Relaxed surfaces of FeCo2 (P-3m1)

Miller indices refer to the conventional cell with roughly a = 4.0 Å, c = 2.4 Å. A slab's termination, or an adsorbate's site, needn't be the most stable one. Unless it was free, the lattice is the bulk crystal's, which may come from another functional.

A (01-11) slab (12 Co and 6 Fe atoms, net moment 39.8 μB), relaxed in r2SCAN:
18
Lattice="3.9851 0 0 -1.9925 4.2321 0 0 0 24.1562" pbc="T T F"
Fe 1.993 4.218 7.023
Co 1.993 1.432 7.17
Co 0 2.797 7.163
Co 1.993 0.011 9.075
Fe 0 1.404 9.073
Co 1.993 2.844 9.067
Co 0 0.005 11.069
Co 1.993 1.435 11.088
Fe 0 2.832 11.079
Fe 1.993 0.025 13.077
Co 0 1.422 13.068
Co 1.993 2.852 13.088
Co 0 0.013 15.089
Fe 1.993 1.453 15.084
Co 0 2.846 15.081
Co 1.993 0.06 16.993
Co 0 1.425 16.986
Fe 1.993 2.871 17.133

A (11-20) slab (12 Co and 6 Fe atoms, net moment 39.8 μB), relaxed in r2SCAN:
18
Lattice="2.4496 0 0 0 6.9023 0 0 0 24.1027" pbc="T T F"
Co 0.815 1.128 7.12
Fe 0 3.451 7.091
Co 1.634 5.774 7.12
Co 1.647 2.303 9.043
Co 0.803 4.599 9.043
Fe 0 0 9.07
Co 0.8 1.152 11.056
Fe 0 3.451 11.058
Co 1.65 5.75 11.056
Fe 0 0 13.045
Co 1.65 2.299 13.047
Co 0.8 4.604 13.047
Fe 0 3.451 15.032
Co 0.803 1.148 15.06
Co 1.647 5.754 15.06
Fe 0 0 17.012
Co 1.634 2.323 16.983
Co 0.815 4.579 16.983

A (10-10) slab (8 Co and 4 Fe atoms, net moment 26.8 μB), relaxed in r2SCAN with the first 4 atoms held:
12
Lattice="2.4496 0 0 0 3.9851 0 0 0 26.7943" pbc="T T F"
Co 0.799 0 11.672
Co 1.65 1.993 12.822
Fe 0 0 13.972
Co 0.799 1.993 15.123
Fe 2.339 0 7.175
Co 0.785 1.993 8.178
Co 1.64 0 9.379
Fe 0.007 1.993 10.516
Co 1.639 0 16.28
Fe 0 1.993 17.403
Co 0.786 0 18.641
Co 1.66 1.993 19.573

A (21-30) slab (32 Co and 16 Fe atoms, net moment 106.8 μB), relaxed in r2SCAN:
48
Lattice="2.4496 0 0 0 21.087 0 0 0 24.5754" pbc="T T F"
Fe 2.34 21.028 7.185
Co 0.766 8.241 7.644
Co 0.767 18.8 7.587
Co 1.598 6.061 8.004
Co 1.626 16.594 7.994
Fe 0.003 3.776 8.376
Fe 2.448 14.314 8.394
Co 0.824 1.524 8.759
Co 0.816 12.029 8.846
Co 1.659 9.818 9.171
Co 1.618 20.322 9.262
Fe 2.43 7.533 9.712
Fe 2.431 18.06 9.714
Co 0.79 5.265 10.105
Co 0.796 15.803 10.104
Co 1.671 3.019 10.516
Co 1.656 13.55 10.52
Fe 0.021 0.765 10.964
Fe 0.013 11.298 10.979
Co 0.813 9.051 11.41
Co 0.783 19.577 11.438
Co 1.645 6.78 11.867
Co 1.633 17.311 11.88
Fe 0.001 4.524 12.285
Fe 2.449 15.056 12.291
Co 0.816 2.27 12.696
Co 0.805 12.801 12.708
Co 1.666 0.004 13.137
Co 1.637 10.53 13.165
Fe 2.437 8.283 13.596
Fe 2.428 18.816 13.611
Co 0.793 6.03 14.055
Co 0.779 16.562 14.06
Co 1.654 3.777 14.472
Co 1.66 14.316 14.47
Fe 0.018 1.521 14.861
Fe 0.02 12.048 14.864
Co 0.832 20.346 15.313
Co 0.791 9.763 15.404
Co 1.633 7.552 15.729
Co 1.625 18.057 15.817
Fe 0.002 5.266 16.181
Fe 2.447 15.805 16.199
Co 0.824 2.987 16.582
Co 0.851 13.52 16.572
Co 1.683 11.34 16.932
Co 1.683 0.78 16.988
Fe 0.109 19.64 17.39
